Relaxed structures: Pm-3m CsAu(110) on P63/mmc MoTe2(0001)

5 cells of CsAu(110) on 12 of MoTe2(0001), with [1-12] along [11-20]; the film is strained by +3.2% and +1.1% in the plane and −1.4% along its normal. The learned potential PET-MAD placed the film on the substrate, for up to three pairs of terminations. DFT then relaxed up to 6 Å on each side of the interface, with the rest of the substrate held and the rest of the film rigid, and the same atoms of each slab alone.

The interface (40 Au, 40 Cs, 48 Mo and 96 Te atoms), relaxed in r2SCAN+rVV10:
224
Lattice="-10.6375 0 0 3.5458 -12.2831 0 0 0 64" pbc="T T F"
Te -5.324 -11.259 7.592
Te -1.778 -11.259 7.592
Te 1.768 -11.259 7.592
Te -7.097 -8.189 7.592
Te -3.551 -8.189 7.592
Te -0.005 -8.189 7.592
Te -8.87 -5.118 7.592
Te -5.324 -5.118 7.592
Te -1.778 -5.118 7.592
Te -7.097 -2.047 7.592
Te -3.551 -2.047 7.592
Te -0.005 -2.047 7.592
Mo -7.099 -10.235 9.382
Mo -3.553 -10.235 9.382
Mo -0.007 -10.235 9.382
Mo -5.326 -7.164 9.382
Mo -1.78 -7.164 9.382
Mo 1.766 -7.164 9.382
Mo -7.099 -4.094 9.382
Mo -3.553 -4.094 9.382
Mo -0.007 -4.094 9.382
Mo -8.871 -1.023 9.382
Mo -5.326 -1.023 9.382
Mo -1.78 -1.023 9.382
Te -5.325 -11.26 11.176
Te -1.779 -11.26 11.176
Te 1.767 -11.26 11.176
Te -7.098 -8.189 11.176
Te -3.552 -8.189 11.176
Te -0.006 -8.189 11.176
Te -8.87 -5.118 11.176
Te -5.325 -5.118 11.176
Te -1.779 -5.118 11.176
Te -7.098 -2.047 11.176
Te -3.552 -2.047 11.176
Te -0.006 -2.047 11.176
Te -7.092 -10.236 14.653
Te -3.546 -10.236 14.653
Te 0 -10.236 14.653
Te -5.319 -7.165 14.653
Te -1.773 -7.165 14.653
Te 1.773 -7.165 14.653
Te -7.092 -4.094 14.653
Te -3.546 -4.094 14.653
Te 0 -4.094 14.653
Te -8.865 -1.024 14.653
Te -5.319 -1.024 14.653
Te -1.773 -1.024 14.653
Mo -5.319 -11.259 16.449
Mo -1.773 -11.259 16.449
Mo 1.773 -11.259 16.449
Mo -7.092 -8.189 16.449
Mo -3.546 -8.189 16.449
Mo 0 -8.189 16.449
Mo -8.865 -5.118 16.449
Mo -5.319 -5.118 16.449
Mo -1.773 -5.118 16.449
Mo -7.092 -2.047 16.449
Mo -3.546 -2.047 16.449
Mo 0 -2.047 16.449
Te -7.092 -10.236 18.244
Te -3.546 -10.236 18.244
Te 0 -10.236 18.244
Te -5.319 -7.165 18.244
Te -1.773 -7.165 18.244
Te 1.773 -7.165 18.244
Te -7.092 -4.094 18.244
Te -3.546 -4.094 18.244
Te 0 -4.094 18.244
Te -8.865 -1.024 18.244
Te -5.319 -1.024 18.244
Te -1.773 -1.024 18.244
Te -5.319 -11.259 21.773
Te -1.773 -11.259 21.773
Te 1.773 -11.259 21.773
Te -7.092 -8.189 21.773
Te -3.546 -8.189 21.773
Te 0 -8.189 21.773
Te -8.865 -5.118 21.773
Te -5.319 -5.118 21.773
Te -1.773 -5.118 21.773
Te -7.092 -2.047 21.773
Te -3.546 -2.047 21.773
Te 0 -2.047 21.773
Mo -7.092 -10.236 23.569
Mo -3.546 -10.236 23.569
Mo 0 -10.236 23.569
Mo -5.319 -7.165 23.569
Mo -1.773 -7.165 23.569
Mo 1.773 -7.165 23.569
Mo -7.092 -4.094 23.569
Mo -3.546 -4.094 23.569
Mo 0 -4.094 23.569
Mo -8.865 -1.024 23.569
Mo -5.319 -1.024 23.569
Mo -1.773 -1.024 23.569
Te -5.319 -11.259 25.364
Te -1.773 -11.259 25.364
Te 1.773 -11.259 25.364
Te -7.092 -8.189 25.364
Te -3.546 -8.189 25.364
Te 0 -8.189 25.364
Te -8.865 -5.118 25.364
Te -5.319 -5.118 25.364
Te -1.773 -5.118 25.364
Te -7.092 -2.047 25.364
Te -3.546 -2.047 25.364
Te 0 -2.047 25.364
Te -7.09 -10.248 28.867
Te -3.541 -10.242 28.86
Te 0.016 -10.234 28.885
Te -5.323 -7.173 28.885
Te -1.781 -7.174 28.858
Te 1.77 -7.162 28.867
Te -7.078 -4.096 28.862
Te -3.546 -4.097 28.88
Te 0.008 -4.104 28.875
Te -8.867 -1.022 28.883
Te -5.314 -1.03 28.87
Te -1.787 -1.033 28.865
Mo -1.777 -11.265 30.651
Mo 1.798 -11.288 30.673
Mo -5.31 -11.239 30.67
Mo -7.114 -8.209 30.66
Mo -3.533 -8.211 30.663
Mo -0.012 -8.162 30.665
Mo -8.832 -5.116 30.667
Mo -5.324 -5.111 30.671
Mo -1.773 -5.142 30.657
Mo -7.079 -2.062 30.661
Mo -3.548 -2.047 30.677
Mo -0.027 -2.049 30.659
Te 0.02 -10.226 32.425
Te -5.331 -7.19 32.431
Te 0.017 -4.109 32.428
Te -8.878 -1.024 32.418
Te -7.087 -10.249 32.476
Te -3.531 -10.244 32.475
Te -1.784 -7.171 32.476
Te 1.765 -7.153 32.459
Te -7.082 -4.092 32.487
Te -3.535 -4.101 32.465
Te -5.322 -1.02 32.469
Te -1.781 -1.036 32.49
Au 2.646 -12.182 35.663
Au -4.557 -9.742 35.713
Au -0.875 -7.286 35.724
Au -8.123 -4.88 35.68
Au -4.496 -2.392 35.683
Cs -1.042 -11.003 35.919
Cs -8.018 -8.548 35.889
Cs -4.465 -6.031 35.91
Cs -1.017 -3.548 35.953
Cs -7.969 -1.206 35.988
Cs -6.285 -10.972 38.715
Au 0.8 -9.751 38.75
Cs -2.728 -8.51 38.707
Cs 0.821 -6.067 38.715
Cs -6.28 -3.631 38.715
Cs -2.732 -1.128 38.706
Au -2.728 -12.205 38.821
Au -6.264 -7.289 38.761
Au -2.738 -4.826 38.799
Au -9.828 -2.376 38.789
Au 2.586 -12.203 41.662
Cs -0.959 -10.974 41.662
Au -4.505 -9.746 41.662
Cs -8.051 -8.518 41.662
Au -0.959 -7.289 41.662
Cs -4.505 -6.061 41.662
Au -8.051 -4.833 41.662
Cs -0.959 -3.604 41.662
Au -4.505 -2.376 41.662
Cs -8.051 -1.148 41.662
Au -2.732 -12.203 44.597
Cs -6.278 -10.974 44.597
Au 0.814 -9.746 44.597
Cs -2.732 -8.518 44.597
Au -6.278 -7.289 44.597
Cs 0.814 -6.061 44.597
Au -2.732 -4.833 44.597
Cs -6.278 -3.604 44.597
Au -9.824 -2.376 44.597
Cs -2.732 -1.148 44.597
Au 2.586 -12.203 47.532
Cs -0.959 -10.974 47.532
Au -4.505 -9.746 47.532
Cs -8.051 -8.518 47.532
Au -0.959 -7.289 47.532
Cs -4.505 -6.061 47.532
Au -8.051 -4.833 47.532
Cs -0.959 -3.604 47.532
Au -4.505 -2.376 47.532
Cs -8.051 -1.148 47.532
Au -2.732 -12.203 50.467
Cs -6.278 -10.974 50.467
Au 0.814 -9.746 50.467
Cs -2.732 -8.518 50.467
Au -6.278 -7.289 50.467
Cs 0.814 -6.061 50.467
Au -2.732 -4.833 50.467
Cs -6.278 -3.604 50.467
Au -9.824 -2.376 50.467
Cs -2.732 -1.148 50.467
Au 2.581 -12.201 53.448
Cs -0.957 -10.975 53.354
Au -4.51 -9.744 53.448
Cs -8.049 -8.518 53.354
Au -0.965 -7.288 53.448
Cs -4.503 -6.062 53.354
Au -8.056 -4.831 53.448
Cs -0.957 -3.605 53.354
Au -4.511 -2.374 53.448
Cs -8.049 -1.148 53.354
Au -2.731 -12.203 56.189
Au 0.815 -9.746 56.189
Au -6.277 -7.29 56.189
Au -2.731 -4.833 56.189
Au -9.823 -2.376 56.189
Cs -6.276 -10.978 56.37
Cs -2.73 -8.521 56.37
Cs 0.816 -6.064 56.37
Cs -6.276 -3.608 56.37
Cs -2.73 -1.151 56.37

The strained slab of Pm-3m CsAu(110) alone (40 Au and 40 Cs atoms), relaxed in r2SCAN+rVV10:
80
Lattice="-10.6375 0 0 3.5458 -12.2831 0 0 0 34.56" pbc="T T F"
Cs -0.962 -10.971 6.974
Cs -8.053 -8.514 6.974
Cs -4.508 -6.058 6.974
Cs -0.962 -3.601 6.974
Cs -8.053 -1.145 6.974
Au 2.58 -12.196 7.151
Au -4.512 -9.74 7.151
Au -0.966 -7.283 7.151
Au -8.058 -4.826 7.151
Au -4.512 -2.37 7.151
Au -2.739 -12.197 9.897
Au 0.807 -9.741 9.897
Au -6.285 -7.284 9.897
Au -2.739 -4.827 9.897
Au -9.831 -2.371 9.897
Cs -6.28 -10.97 9.988
Cs -2.734 -8.514 9.988
Cs 0.812 -6.057 9.988
Cs -6.28 -3.6 9.988
Cs -2.734 -1.144 9.988
Au 2.584 -12.197 12.877
Cs -0.962 -10.969 12.877
Au -4.508 -9.741 12.877
Cs -8.054 -8.512 12.877
Au -0.962 -7.284 12.877
Cs -4.508 -6.056 12.877
Au -8.054 -4.827 12.877
Cs -0.962 -3.599 12.877
Au -4.508 -2.371 12.877
Cs -8.054 -1.142 12.877
Au -2.735 -12.197 15.812
Cs -6.281 -10.969 15.812
Au 0.811 -9.741 15.812
Cs -2.735 -8.512 15.812
Au -6.281 -7.284 15.812
Cs 0.811 -6.056 15.812
Au -2.735 -4.827 15.812
Cs -6.281 -3.599 15.812
Au -9.827 -2.371 15.812
Cs -2.735 -1.142 15.812
Au 2.584 -12.197 18.747
Cs -0.962 -10.969 18.747
Au -4.508 -9.741 18.747
Cs -8.054 -8.512 18.747
Au -0.962 -7.284 18.747
Cs -4.508 -6.056 18.747
Au -8.054 -4.827 18.747
Cs -0.962 -3.599 18.747
Au -4.508 -2.371 18.747
Cs -8.054 -1.142 18.747
Au -2.735 -12.197 21.682
Cs -6.281 -10.969 21.682
Au 0.811 -9.741 21.682
Cs -2.735 -8.512 21.682
Au -6.281 -7.284 21.682
Cs 0.811 -6.056 21.682
Au -2.735 -4.827 21.682
Cs -6.281 -3.599 21.682
Au -9.827 -2.371 21.682
Cs -2.735 -1.142 21.682
Cs -0.96 -10.969 24.569
Cs -8.052 -8.513 24.569
Cs -4.506 -6.056 24.569
Cs -0.96 -3.599 24.569
Cs -8.052 -1.143 24.569
Au 2.578 -12.195 24.664
Au -4.513 -9.739 24.664
Au -0.967 -7.282 24.664
Au -8.059 -4.825 24.664
Au -4.513 -2.369 24.664
Au -2.734 -12.197 27.404
Au 0.812 -9.741 27.404
Au -6.28 -7.284 27.404
Au -2.734 -4.827 27.404
Au -9.826 -2.371 27.404
Cs -6.279 -10.972 27.586
Cs -2.733 -8.516 27.586
Cs 0.813 -6.059 27.586
Cs -6.279 -3.602 27.586
Cs -2.733 -1.146 27.586
